Relaxed surfaces of Ba2PtTe (Fm-3m)

Miller indices refer to the conventional cell with roughly a = 8.1 Å. A slab's termination, or an adsorbate's site, needn't be the most stable one. Unless it was free, the lattice is the bulk crystal's, which may come from another functional.

A (110) slab (10 Ba, 5 Pt and 5 Te atoms), relaxed in r2SCAN:
20
Lattice="5.7324 0 0 0 8.1069 0 0 0 27.2648" pbc="T T F"
Te 0 4.053 7.524
Ba 2.866 2.024 7.948
Ba 2.866 6.083 7.948
Pt 0 0 8.36
Pt 2.866 4.053 10.398
Ba 0 2.058 10.664
Ba 0 6.049 10.664
Te 2.866 0 10.78
Pt 0 0 13.632
Ba 2.866 1.954 13.632
Te 0 4.053 13.632
Ba 2.866 6.153 13.632
Te 2.866 0 16.484
Ba 0 2.058 16.601
Ba 0 6.049 16.601
Pt 2.866 4.053 16.866
Pt 0 0 18.905
Ba 2.866 2.024 19.317
Ba 2.866 6.083 19.317
Te 0 4.053 19.741

A (111) slab (12 Ba, 6 Pt and 6 Te atoms), relaxed in r2SCAN with the first 10 atoms held:
24
Lattice="5.7324 0 0 0 9.9288 0 0 0 29.8415" pbc="T T F"
Pt 0 3.31 12.58
Pt 2.866 8.274 12.58
Ba 2.866 1.655 13.751
Ba 0 6.619 13.751
Te 0 0 14.921
Te 2.866 4.964 14.921
Ba 0 3.31 16.091
Ba 2.866 8.274 16.091
Pt 2.866 1.655 17.261
Pt 0 6.619 17.261
Pt 0 9.92 8.385
Ba 2.866 8.668 8.77
Ba 0 2.959 9.054
Te 0 6.43 9.816
Te 2.866 1.814 10.301
Ba 0 9.733 11.388
Ba 2.866 5.112 11.516
Ba 2.866 4.817 18.326
Ba 0 0.196 18.454
Te 2.866 8.115 19.541
Te 0 3.499 20.026
Ba 0 6.97 20.788
Ba 2.866 1.261 21.072
Pt 0 0.008 21.456

A (321) slab (20 Ba, 10 Pt and 10 Te atoms), relaxed in r2SCAN with the first 16 atoms held:
40
Lattice="9.9288 0 0 3.3096 12.3834 0 0 0 25.5499" pbc="T T F"
Pt 0 0 11.15
Ba 8.274 3.096 11.15
Te 6.619 6.192 11.15
Ba 4.964 9.288 11.15
Pt 4.964 2.654 12.233
Ba 3.31 5.749 12.233
Te 11.584 8.845 12.233
Ba 9.929 11.941 12.233
Ba 1.655 2.211 13.317
Pt 9.929 5.307 13.317
Ba 8.274 8.403 13.317
Te 6.619 11.499 13.317
Te 8.274 1.769 14.4
Ba 6.619 4.865 14.4
Pt 4.964 7.961 14.4
Ba 3.31 11.057 14.4
Te 4.744 11.077 7.513
Ba 9.573 1.928 7.691
Ba 6.449 7.963 8.092
Pt 8.046 4.726 8.369
Te 6.54 0.879 8.775
Ba 5.066 4.069 9.029
Ba 11.774 10.334 9.107
Pt 3.59 7.223 9.35
Ba 3.319 0.17 9.944
Te 1.768 3.391 9.866
Ba 9.995 6.48 10.054
Pt 8.203 9.443 10.224
Pt 10 10.901 15.326
Ba 4.898 1.48 15.495
Ba 11.574 7.791 15.606
Te 3.196 4.57 15.684
Pt 1.374 0.738 16.2
Ba 6.428 10.01 16.443
Ba 9.827 3.892 16.521
Te 8.353 7.082 16.775
Pt 6.847 3.235 17.181
Ba 11.754 12.381 17.458
Ba 5.32 6.033 17.859
Te 3.53 9.267 18.037

A (331) slab (28 Ba, 14 Pt and 14 Te atoms), relaxed in r2SCAN with the first 22 atoms held:
56
Lattice="11.4648 0 0 2.8662 12.4935 0 0 0 28.8189" pbc="T T F"
Ba 2.866 7.233 12.085
Ba 8.599 7.233 12.085
Te 5.732 5.26 12.55
Te 11.465 5.26 12.55
Ba 2.866 3.288 13.015
Ba 8.599 3.288 13.015
Pt 5.732 1.315 13.48
Pt 11.465 1.315 13.48
Ba 5.732 11.836 13.944
Ba 11.465 11.836 13.944
Te 2.866 9.863 14.409
Te 8.599 9.863 14.409
Ba 5.732 7.891 14.874
Ba 11.465 7.891 14.874
Pt 2.866 5.918 15.339
Pt 8.599 5.918 15.339
Ba 5.732 3.945 15.804
Ba 11.465 3.945 15.804
Te 2.866 1.973 16.269
Te 8.599 1.973 16.269
Ba 0 0 16.734
Ba 5.732 0 16.734
Ba 11.83 10.64 8.344
Te 8.591 8.925 8.418
Ba 5.332 10.576 8.361
Pt 2.868 12.347 8.452
Te 2.809 8.258 8.582
Ba 5.856 6.679 9.412
Ba 11.229 6.685 9.402
Ba 11.537 2.496 10.132
Pt 8.578 4.835 10.174
Ba 5.641 2.741 10.327
Pt 3.07 4.688 10.25
Te 3.005 0.577 10.61
Te 8.449 0.684 10.579
Ba 8.622 11.033 11.209
Ba 2.841 11.186 11.219
Pt 5.722 9.163 11.451
Pt 11.431 9.166 11.467
Pt 5.743 10.564 17.368
Pt 11.499 10.561 17.352
Ba 8.624 8.54 17.6
Ba 2.843 8.693 17.61
Te 11.614 6.549 18.24
Te 5.594 6.656 18.209
Ba 2.958 4.492 18.491
Pt 11.485 2.398 18.645
Pt 5.529 2.545 18.569
Ba 8.526 4.737 18.687
Ba 8.835 0.548 19.417
Ba 2.743 0.554 19.407
Te 8.655 11.468 20.237
Pt 8.597 7.379 20.367
Te 2.874 10.802 20.401
Ba 11.099 9.087 20.475
Ba 6.133 9.15 20.458
